Relaxed surfaces of Na4CuSc2In3ZrS12 (P21/m)

Miller indices refer to the conventional cell with roughly a = 13.1 Å, b = 3.8 Å, c = 19.3 Å, beta = 96.5°. A slab's termination, or an adsorbate's site, needn't be the most stable one. Unless it was free, the lattice is the bulk crystal's, which may come from another functional.

A (001) slab (2 Cu, 6 In, 8 Na, 24 S, 4 Sc and 2 Zr atoms), relaxed in r2SCAN+rVV10:
46
Lattice="3.7524 0 0 0 13.1016 0 0 0 32.8179" pbc="T T F"
Cu 2.814 11.368 7.871
S 2.814 0.438 8.321
S 0.938 10.271 8.306
S 0.938 3.855 8.399
S 2.814 7.078 8.446
In 2.814 2.707 9.723
Zr 0.938 5.992 9.742
Sc 0.938 12.563 9.773
Sc 2.814 9.261 9.851
S 0.938 1.638 11.233
S 2.814 11.433 11.248
S 2.814 5.009 11.312
S 0.938 8.184 11.264
Na 2.814 0.525 13.074
Na 0.938 3.812 13.082
Na 2.814 7.13 13.129
Na 0.938 10.391 13.081
S 2.814 2.726 14.924
S 0.938 6.006 14.935
S 2.814 9.288 14.941
S 0.938 12.555 14.935
In 0.938 1.635 16.401
In 2.814 4.911 16.402
In 0.938 8.191 16.415
In 2.814 11.467 16.417
S 2.814 0.547 17.883
S 0.938 3.814 17.877
S 2.814 7.096 17.883
S 0.938 10.375 17.894
Na 2.814 2.711 19.737
Na 0.938 5.972 19.689
Na 2.814 9.289 19.735
Na 0.938 12.577 19.744
S 0.938 8.093 21.506
S 0.938 1.669 21.57
S 2.814 4.918 21.554
S 2.814 11.464 21.585
Sc 2.814 0.538 23.045
Sc 0.938 3.841 22.967
Zr 2.814 7.109 23.076
In 0.938 10.395 23.095
S 0.938 6.024 24.372
S 2.814 9.247 24.419
S 2.814 2.83 24.512
S 0.938 12.664 24.497
Cu 0.938 1.734 24.947

A (101) slab (4 Cu, 12 In, 16 Na, 48 S, 8 Sc and 4 Zr atoms), relaxed in r2SCAN+rVV10:
92
Lattice="3.7524 0 0 0 24.4215 0 0 0 34.3418" pbc="T T F"
S 2.814 2.355 7.498
S 2.814 23.365 7.534
Na 0.938 21.092 7.773
Zr 0.938 0.694 7.863
S 2.814 15.421 8.094
S 2.814 18.96 8.072
In 0.938 17.089 8.377
Na 0.938 13.179 8.507
S 2.814 7.656 8.664
S 2.814 11.134 8.913
In 0.938 9.241 9.22
S 0.938 4.613 9.95
Sc 2.814 2.94 10.121
S 0.938 0.957 10.241
Cu 2.814 6.02 10.179
Na 2.814 23.172 10.45
S 0.938 21.123 10.632
In 2.814 19.282 10.7
S 0.938 17.46 10.905
Na 2.814 15.263 11.02
S 0.938 13.26 11.424
Sc 2.814 11.386 11.483
S 0.938 9.684 11.737
S 2.814 6.57 12.458
S 2.814 2.992 12.628
Sc 0.938 4.89 12.569
Na 0.938 0.929 13.059
S 2.814 23.194 13.242
In 0.938 21.346 13.308
S 2.814 19.541 13.351
Na 0.938 17.403 13.679
Cu 0.938 10.431 13.927
S 2.814 15.314 13.933
Sc 0.938 13.45 13.954
S 2.814 11.731 14.144
In 2.814 6.876 15.063
S 0.938 5.039 15.212
S 0.938 8.629 15.263
Na 2.814 2.952 15.511
S 0.938 0.809 15.832
S 0.938 21.563 15.944
In 2.814 23.388 15.887
Na 2.814 19.416 16.269
Zr 2.814 15.44 16.487
S 0.938 17.314 16.459
S 0.938 13.777 16.589
S 2.814 10.645 17.753
S 2.814 7.107 17.883
Zr 0.938 8.982 17.855
Na 0.938 5.005 18.073
S 2.814 2.858 18.398
In 0.938 1.033 18.455
S 2.814 23.612 18.509
Na 0.938 21.47 18.83
S 2.814 15.792 19.078
S 2.814 19.383 19.13
In 0.938 17.546 19.279
S 0.938 12.69 20.198
S 0.938 9.107 20.409
Sc 2.814 10.972 20.388
Cu 2.814 13.991 20.415
Na 2.814 7.019 20.663
In 2.814 3.076 21.034
S 0.938 4.88 20.991
S 0.938 1.228 21.099
Na 2.814 23.493 21.283
S 0.938 21.429 21.713
Sc 2.814 19.531 21.773
S 0.938 17.852 21.884
S 2.814 14.737 22.605
S 2.814 11.161 22.918
Sc 0.938 13.035 22.858
Na 0.938 9.158 23.322
S 2.814 6.961 23.437
In 0.938 5.139 23.641
S 2.814 3.298 23.71
Na 0.938 1.249 23.892
S 2.814 23.465 24.101
Cu 0.938 18.402 24.162
Sc 0.938 21.482 24.221
S 2.814 19.809 24.392
In 2.814 15.18 25.122
S 0.938 13.287 25.429
S 0.938 16.765 25.677
Na 2.814 11.242 25.835
In 2.814 7.332 25.965
S 0.938 9 26.248
S 0.938 5.462 26.269
Zr 2.814 23.728 26.479
Na 2.814 3.329 26.569
S 0.938 1.057 26.808
S 0.938 22.066 26.844

A (21-4) slab (8 Cu, 24 In, 32 Na, 96 S, 16 Sc and 8 Zr atoms), relaxed in r2SCAN+rVV10:
184
Lattice="15.0988 0 0 5.8069 22.5476 0 0 0 24.9472" pbc="T T F"
S 6.404 15.536 7.392
S 10.501 15.592 7.81
S 14.248 15.627 7.776
S 1.003 0.778 7.993
S 4.779 0.801 7.999
S 8.552 0.802 8.016
S 12.319 0.791 7.998
S 17.992 15.47 7.971
Na 8.687 21.08 8.067
Na 16.213 21.132 8.132
Na 19.976 21.089 8.063
Na 12.504 21.194 8.111
Cu 4.787 14.248 8.212
S 6.825 18.91 8.223
S 18.016 18.996 8.228
Na 2.892 6.502 8.328
Na 14.178 6.529 8.325
Na 6.675 6.58 8.309
Na 10.457 6.553 8.319
S 8.577 8.745 8.27
S 12.351 8.728 8.345
S 16.086 8.717 8.323
Sc 16.136 17.141 8.326
Sc 4.725 17.175 8.292
S 14.286 18.998 8.304
S 10.71 19.064 8.32
S 4.782 4.307 8.39
S 8.558 4.306 8.398
S 12.33 4.293 8.404
S 16.099 4.29 8.395
S 4.69 8.745 8.354
In 8.331 16.687 8.376
Zr 12.48 17.088 8.425
In 2.889 2.437 8.477
In 10.441 2.447 8.491
In 14.213 2.425 8.483
In 6.667 2.454 8.484
S 4.768 12.109 8.686
S 8.686 12.25 8.737
S 12.343 12.21 8.732
In 6.752 10.401 8.767
Sc 10.481 10.439 8.792
Sc 14.14 10.421 8.785
S 16.143 12.157 8.801
Zr 2.788 10.322 8.907
Cu 10.58 13.695 9.095
Cu 18 15.753 10.235
Na 0.984 0.317 10.805
Na 12.29 0.32 10.832
Na 4.803 0.377 10.844
S 4.754 17.111 10.764
S 16.17 17.123 10.793
S 8.678 17.259 10.805
In 6.656 18.891 10.791
Zr 10.629 19.023 10.795
Na 8.567 0.345 10.881
S 12.432 17.201 10.861
Sc 18.053 18.926 10.875
Sc 14.364 18.989 10.895
S 2.897 2.479 11.031
S 6.667 2.491 11.041
S 10.439 2.478 11.05
S 14.22 2.466 11.037
In 4.783 4.343 11.04
S 8.757 20.824 11.02
S 12.481 20.794 11.038
S 16.196 20.756 11.007
S 19.98 20.769 10.982
In 8.558 4.336 11.051
In 12.326 4.312 11.06
In 16.105 4.318 11.055
Na 8.581 8.275 11.097
Na 12.311 8.253 11.127
S 2.89 6.126 11.204
S 6.674 6.136 11.196
S 10.449 6.119 11.207
S 14.21 6.106 11.211
Na 16.037 8.192 11.154
Na 4.816 8.266 11.153
S 2.778 10.318 11.316
S 6.691 10.414 11.312
S 10.473 10.413 11.262
S 14.203 10.41 11.263
In 4.935 12.327 11.33
Sc 8.602 12.295 11.293
Sc 12.303 12.27 11.295
Zr 15.992 12.32 11.326
S 10.505 14.039 11.428
S 18.011 13.906 11.524
S 14.228 13.996 11.518
S 6.805 14.075 11.488
Cu 8.706 15.333 11.935
Cu 16.108 17.59 13.013
S 10.586 18.927 13.43
S 6.803 19.017 13.423
S 18.009 18.849 13.459
S 14.308 18.884 13.519
S 1.13 0.057 13.631
Zr 8.822 20.604 13.621
In 19.879 20.596 13.617
S 18.123 22.509 13.635
S 16.117 4.249 13.743
S 4.797 4.27 13.736
S 8.558 4.257 13.74
Sc 16.212 20.628 13.654
Sc 12.51 20.654 13.652
S 10.611 22.514 13.685
S 14.341 22.51 13.685
Na 6.696 2.123 13.82
Na 14.191 2.11 13.795
Na 2.97 2.183 13.793
S 12.333 4.24 13.752
Na 10.426 2.1 13.85
In 10.449 6.039 13.896
In 14.224 6.033 13.907
In 2.902 6.058 13.893
In 6.681 6.063 13.887
S 4.787 7.91 13.91
S 8.568 7.897 13.898
S 12.34 7.885 13.906
S 16.11 7.897 13.916
S 12.333 12.129 13.909
S 16.057 12.1 13.927
S 8.618 12.167 13.94
S 4.834 12.154 13.965
Na 10.44 10.03 14.066
Na 14.204 9.998 14.103
Na 2.924 10.059 14.142
Na 6.717 10.056 14.115
Sc 10.45 13.935 14.052
Sc 6.761 13.997 14.072
S 12.382 15.722 14.086
S 16.136 15.665 14.142
Zr 14.185 13.9 14.152
In 18.158 14.033 14.156
S 4.961 15.813 14.184
S 8.643 15.8 14.154
Cu 6.814 17.17 14.712
Cu 14.234 19.228 15.852
Zr 1.12 0.054 16.041
S 8.671 20.767 16.146
S 12.471 20.714 16.215
S 16.127 20.673 16.211
Sc 10.674 22.502 16.162
Sc 14.333 22.484 16.155
In 18.062 22.522 16.18
S 20.046 20.815 16.261
S 6.677 6.083 16.543
S 10.449 6.07 16.549
In 8.566 7.929 16.456
In 12.34 7.922 16.464
In 16.118 7.939 16.47
In 4.794 7.95 16.465
Zr 12.333 15.835 16.523
S 6.656 1.648 16.603
S 14.317 1.631 16.594
S 2.921 1.659 16.624
Na 4.829 3.846 16.622
Na 8.55 3.822 16.628
Na 12.332 3.796 16.638
Na 1.016 3.874 16.619
S 2.908 6.086 16.552
S 14.225 6.068 16.557
S 10.528 13.925 16.643
S 14.104 13.859 16.628
Sc 8.678 15.783 16.621
In 16.483 16.237 16.571
S 10.43 1.63 16.677
S 6.798 13.927 16.719
S 17.989 14.013 16.724
Sc 4.99 15.748 16.655
Cu 4.928 18.675 16.735
Na 12.31 11.729 16.836
Na 8.601 11.792 16.815
S 6.688 9.584 16.95
S 10.455 9.574 16.931
S 14.228 9.575 16.948
Na 4.838 11.835 16.884
Na 16.127 11.844 16.88
S 2.905 9.598 16.954
S 6.821 17.454 16.977
S 14.313 17.331 17.137
S 10.565 17.296 17.172
S 18.41 17.387 17.555

A (001) slab (4 Cu, 12 In, 16 Na, 48 S, 8 Sc and 4 Zr atoms), relaxed in r2SCAN+rVV10 with the first 50 atoms held:
92
Lattice="7.5048 0 0 0 13.1016 0 0 0 32.8179" pbc="T T F"
Cu 2.814 11.368 6.621
Cu 6.567 11.368 6.621
S 2.814 0.438 7.071
S 6.567 0.438 7.071
S 0.938 3.854 7.149
S 4.69 3.854 7.149
S 0.938 10.271 7.056
S 4.69 10.271 7.056
S 2.814 7.078 7.196
S 6.567 7.078 7.196
In 2.814 2.706 8.473
In 6.567 2.706 8.473
Zr 0.938 5.992 8.492
Zr 4.69 5.992 8.492
Sc 0.938 12.563 8.523
Sc 4.69 12.563 8.523
Sc 2.814 9.261 8.601
Sc 6.567 9.261 8.601
S 0.938 1.638 9.982
S 4.69 1.638 9.982
S 0.938 8.184 10.014
S 4.69 8.184 10.014
S 2.814 11.433 9.998
S 6.567 11.433 9.998
S 2.814 5.009 10.062
S 6.567 5.009 10.062
Na 2.814 0.525 11.824
Na 6.567 0.525 11.824
Na 0.938 3.812 11.832
Na 4.69 3.812 11.832
Na 0.938 10.391 11.831
Na 4.69 10.391 11.831
Na 2.814 7.13 11.879
Na 6.567 7.13 11.879
S 2.814 2.726 13.674
S 6.567 2.726 13.674
S 0.938 6.006 13.685
S 4.69 6.006 13.685
S 2.814 9.288 13.691
S 6.567 9.288 13.691
S 0.938 12.555 13.685
S 4.69 12.555 13.685
In 0.938 1.635 15.151
In 4.69 1.635 15.151
In 2.814 4.911 15.153
In 6.567 4.911 15.153
In 0.938 8.191 15.165
In 4.69 8.191 15.165
In 2.814 11.467 15.167
In 6.567 11.467 15.167
S 2.814 0.548 16.633
S 6.567 0.548 16.633
S 0.938 3.815 16.628
S 4.69 3.815 16.628
S 2.814 7.097 16.633
S 6.567 7.097 16.633
S 0.938 10.376 16.643
S 4.69 10.376 16.644
Na 0.938 5.974 18.438
Na 4.69 5.973 18.438
Na 2.814 2.71 18.487
Na 6.567 2.71 18.487
Na 2.814 9.292 18.487
Na 6.567 9.292 18.487
Na 0.938 12.578 18.496
Na 4.69 12.577 18.496
S 0.938 1.672 20.32
S 4.691 1.672 20.321
S 2.814 4.918 20.303
S 6.567 4.918 20.303
S 0.938 8.095 20.255
S 4.69 8.094 20.254
S 2.815 11.466 20.338
S 6.566 11.466 20.338
Sc 0.938 3.845 21.716
Sc 4.691 3.844 21.716
Sc 2.814 0.541 21.794
Sc 6.567 0.541 21.794
Zr 2.815 7.11 21.822
Zr 6.566 7.11 21.822
In 0.938 10.399 21.849
In 4.69 10.396 21.85
S 0.938 6.026 23.121
S 4.69 6.026 23.121
S 2.814 9.247 23.169
S 6.567 9.247 23.169
S 0.938 12.668 23.248
S 4.69 12.667 23.248
S 2.815 2.833 23.262
S 6.566 2.833 23.262
Cu 0.938 1.738 23.696
Cu 4.691 1.735 23.697

A (001) slab (4 Cu, 12 In, 16 Na, 48 S, 8 Sc and 4 Zr atoms), relaxed in HSE06+D4 with the first 50 atoms held:
92
Lattice="7.5048 0 0 0 13.1016 0 0 0 32.8179" pbc="T T F"
Cu 2.814 11.368 6.621
Cu 6.567 11.368 6.621
S 2.814 0.438 7.071
S 6.567 0.438 7.071
S 0.938 3.854 7.149
S 4.69 3.854 7.149
S 0.938 10.271 7.056
S 4.69 10.271 7.056
S 2.814 7.078 7.196
S 6.567 7.078 7.196
In 2.814 2.706 8.473
In 6.567 2.706 8.473
Zr 0.938 5.992 8.492
Zr 4.69 5.992 8.492
Sc 0.938 12.563 8.523
Sc 4.69 12.563 8.523
Sc 2.814 9.261 8.601
Sc 6.567 9.261 8.601
S 0.938 1.638 9.982
S 4.69 1.638 9.982
S 0.938 8.184 10.014
S 4.69 8.184 10.014
S 2.814 11.433 9.998
S 6.567 11.433 9.998
S 2.814 5.009 10.062
S 6.567 5.009 10.062
Na 2.814 0.525 11.824
Na 6.567 0.525 11.824
Na 0.938 3.812 11.832
Na 4.69 3.812 11.832
Na 0.938 10.391 11.831
Na 4.69 10.391 11.831
Na 2.814 7.13 11.879
Na 6.567 7.13 11.879
S 2.814 2.726 13.674
S 6.567 2.726 13.674
S 0.938 6.006 13.685
S 4.69 6.006 13.685
S 2.814 9.288 13.691
S 6.567 9.288 13.691
S 0.938 12.555 13.685
S 4.69 12.555 13.685
In 0.938 1.635 15.151
In 4.69 1.635 15.151
In 2.814 4.911 15.153
In 6.567 4.911 15.153
In 0.938 8.191 15.165
In 4.69 8.191 15.165
In 2.814 11.467 15.167
In 6.567 11.467 15.167
S 2.814 0.546 16.613
S 6.567 0.546 16.613
S 0.938 3.813 16.607
S 4.69 3.813 16.607
S 2.814 7.096 16.611
S 6.567 7.096 16.611
S 0.938 10.375 16.623
S 4.69 10.375 16.623
Na 0.938 5.974 18.401
Na 4.69 5.974 18.401
Na 2.814 2.708 18.455
Na 6.567 2.708 18.455
Na 2.814 9.295 18.458
Na 6.567 9.295 18.458
Na 0.938 12.578 18.468
Na 4.69 12.578 18.468
S 0.938 8.084 20.209
S 4.69 8.084 20.209
S 0.938 1.675 20.281
S 4.69 1.675 20.281
S 2.814 4.922 20.259
S 6.567 4.922 20.259
S 2.814 11.465 20.298
S 6.567 11.465 20.298
Sc 2.814 0.549 21.737
Sc 6.567 0.549 21.737
Sc 0.938 3.851 21.661
Sc 4.69 3.851 21.661
Zr 2.814 7.114 21.759
Zr 6.567 7.114 21.759
In 0.938 10.41 21.805
In 4.69 10.41 21.805
S 0.938 6.032 23.047
S 4.69 6.032 23.047
S 2.814 9.247 23.095
S 6.567 9.247 23.095
S 2.814 2.841 23.166
S 6.567 2.841 23.166
S 0.938 12.668 23.17
S 4.69 12.668 23.17
Cu 0.938 1.739 23.706
Cu 4.69 1.739 23.706

A (001) slab with CO added as an adsorbate (1 C, 4 Cu, 12 In, 16 Na, 1 O, 48 S, 8 Sc and 4 Zr atoms), relaxed in HSE06+D4 with the first 50 atoms held:
94
Lattice="7.5048 0 0 0 13.1016 0 0 0 32.8179" pbc="T T F"
Cu 2.814 11.368 6.621
Cu 6.567 11.368 6.621
S 2.814 0.438 7.071
S 6.567 0.438 7.071
S 0.938 3.854 7.149
S 4.69 3.854 7.149
S 0.938 10.271 7.056
S 4.69 10.271 7.056
S 2.814 7.078 7.196
S 6.567 7.078 7.196
In 2.814 2.706 8.473
In 6.567 2.706 8.473
Zr 0.938 5.992 8.492
Zr 4.69 5.992 8.492
Sc 0.938 12.563 8.523
Sc 4.69 12.563 8.523
Sc 2.814 9.261 8.601
Sc 6.567 9.261 8.601
S 0.938 1.638 9.982
S 4.69 1.638 9.982
S 0.938 8.184 10.014
S 4.69 8.184 10.014
S 2.814 11.433 9.998
S 6.567 11.433 9.998
S 2.814 5.009 10.062
S 6.567 5.009 10.062
Na 2.814 0.525 11.824
Na 6.567 0.525 11.824
Na 0.938 3.812 11.832
Na 4.69 3.812 11.832
Na 0.938 10.391 11.831
Na 4.69 10.391 11.831
Na 2.814 7.13 11.879
Na 6.567 7.13 11.879
S 2.814 2.726 13.674
S 6.567 2.726 13.674
S 0.938 6.006 13.685
S 4.69 6.006 13.685
S 2.814 9.288 13.691
S 6.567 9.288 13.691
S 0.938 12.555 13.685
S 4.69 12.555 13.685
In 0.938 1.635 15.151
In 4.69 1.635 15.151
In 2.814 4.911 15.153
In 6.567 4.911 15.153
In 0.938 8.191 15.165
In 4.69 8.191 15.165
In 2.814 11.467 15.167
In 6.567 11.467 15.167
S 2.814 0.546 16.613
S 6.566 0.546 16.613
S 0.938 3.814 16.606
S 4.69 3.813 16.606
S 2.814 7.096 16.611
S 6.567 7.097 16.611
S 0.938 10.375 16.624
S 4.69 10.374 16.623
Na 2.812 2.71 18.446
Na 6.569 2.71 18.446
Na 0.938 5.974 18.398
Na 4.691 5.973 18.398
Na 2.814 9.295 18.459
Na 6.566 9.295 18.459
Na 0.938 12.575 18.467
Na 4.69 12.571 18.463
S 2.816 4.92 20.248
S 6.566 4.92 20.248
S 0.938 8.082 20.205
S 4.69 8.08 20.205
S 0.938 1.677 20.263
S 4.69 1.674 20.263
S 2.815 11.463 20.295
S 6.565 11.463 20.295
Sc 0.938 3.853 21.642
Sc 2.825 0.563 21.726
Sc 6.555 0.563 21.726
Sc 4.691 3.828 21.656
Zr 2.817 7.108 21.75
Zr 6.563 7.108 21.75
In 0.938 10.417 21.802
In 4.69 10.424 21.82
S 0.938 6.02 23.037
S 4.69 6.02 23.039
S 2.839 2.81 23.13
S 6.543 2.811 23.13
S 2.812 9.243 23.09
S 6.569 9.243 23.09
S 4.69 12.699 23.14
S 0.938 12.677 23.162
Cu 0.938 1.754 23.679
Cu 4.691 1.719 24.119
C 4.698 1.732 25.984
O 4.7 1.714 27.108
